Relaxed crystal structures

As3Se2 (R-3m), relaxed in vdW-DF-cx:
{"group": "R-3m", "cell": {"a": 3.704, "c": 27.191}, "sites": [["As", "3a", 0, 0, 0], ["As", "6c", 0, 0, 0.1915], ["Se", "6c", 0, 0, 0.3925]]}

Hf2NSe2 (R-3m), relaxed in vdW-DF-cx:
{"group": "R-3m", "cell": {"a": 3.42, "c": 26.597}, "sites": [["N", "3a", 0, 0, 0], ["Hf", "6c", 0, 0, 0.3796], ["Se", "6c", 0, 0, 0.2219]]}

TaN2H2 (R-3m), relaxed in vdW-DF-cx:
{"group": "R-3m", "cell": {"a": 3.123, "c": 15.248}, "sites": [["Ta", "3a", 0, 0, 0], ["N", "6c", 0, 0, 0.2581], ["H", "6c", 0, 0, 0.1904]]}

Hf2CBi2 (R-3m), relaxed in vdW-DF-cx:
{"group": "R-3m", "cell": {"a": 3.361, "c": 33.128}, "sites": [["C", "3a", 0, 0, 0], ["Hf", "6c", 0, 0, 0.3698], ["Bi", "6c", 0, 0, 0.2218]]}

Hf2CBi2 (R-3m), relaxed in r2SCAN+rVV10:
{"group": "R-3m", "cell": {"a": 3.374, "c": 33.517}, "sites": [["C", "3a", 0, 0, 0], ["Hf", "6c", 0, 0, 0.3694], ["Bi", "6c", 0, 0, 0.2234]]}

Hf2Pb2C (R-3m), relaxed in vdW-DF-cx:
{"group": "R-3m", "cell": {"a": 3.322, "c": 32.025}, "sites": [["C", "3a", 0, 0, 0], ["Hf", "6c", 0, 0, 0.3715], ["Pb", "6c", 0, 0, 0.2143]]}

Hf2Bi2N (R-3m), relaxed in vdW-DF-cx:
{"group": "R-3m", "cell": {"a": 3.335, "c": 32.715}, "sites": [["N", "3a", 0, 0, 0], ["Hf", "6c", 0, 0, 0.3695], ["Bi", "6c", 0, 0, 0.222]]}

Ta2CBi2 (R-3m), relaxed in r2SCAN+rVV10:
{"group": "R-3m", "cell": {"a": 3.335, "c": 32.248}, "sites": [["C", "3a", 0, 0, 0], ["Ta", "6c", 0, 0, 0.3666], ["Bi", "6c", 0, 0, 0.2259]]}

Ti2CBi2 (R-3m), relaxed in vdW-DF-cx:
{"group": "R-3m", "cell": {"a": 3.239, "c": 32.282}, "sites": [["C", "3a", 0, 0, 0], ["Ti", "6c", 0, 0, 0.3667], ["Bi", "6c", 0, 0, 0.2251]]}

Sc2NH2 (R-3m), relaxed in vdW-DF-cx:
{"group": "R-3m", "cell": {"a": 3.173, "c": 19.936}, "sites": [["N", "3a", 0, 0, 0], ["Sc", "6c", 0, 0, 0.3947], ["H", "6c", 0, 0, 0.222]]}

Th2CBi2 (R-3m), relaxed in r2SCAN+rVV10:
{"group": "R-3m", "cell": {"a": 3.686, "c": 35.668}, "sites": [["C", "3a", 0, 0, 0], ["Th", "6c", 0, 0, 0.3748], ["Bi", "6c", 0, 0, 0.2133]]}

Hf2Bi2N (R-3m), relaxed in vdW-DF-cx:
{"group": "R-3m", "cell": {"a": 3.282, "c": 33.726}, "sites": [["N", "3a", 0, 0, 0], ["Hf", "6c", 0, 0, 0.3703], ["Bi", "6c", 0, 0, 0.1114]]}

Hf2Bi2N (I4/mmm), relaxed in vdW-DF-cx:
{"group": "I4/mmm", "cell": {"a": 4.345, "c": 12.962}, "sites": [["N", "2a", 0, 0, 0], ["Hf", "4c", 0, 0.5, 0], ["Bi", "4e", 0, 0, 0.3354]]}

Ti2Bi2N (R-3m), relaxed in r2SCAN+rVV10:
{"group": "R-3m", "cell": {"a": 3.245, "c": 32.213}, "sites": [["N", "3a", 0, 0, 0], ["Ti", "6c", 0, 0, 0.3644], ["Bi", "6c", 0, 0, 0.227]]}

Nb2CBi2 (R-3m), relaxed in r2SCAN+rVV10:
{"group": "R-3m", "cell": {"a": 3.329, "c": 32.579}, "sites": [["C", "3a", 0, 0, 0], ["Nb", "6c", 0, 0, 0.367], ["Bi", "6c", 0, 0, 0.2255]]}

Ti2Bi2N (R-3m), relaxed in vdW-DF-cx:
{"group": "R-3m", "cell": {"a": 3.235, "c": 31.787}, "sites": [["N", "3a", 0, 0, 0], ["Ti", "6c", 0, 0, 0.3647], ["Bi", "6c", 0, 0, 0.2257]]}
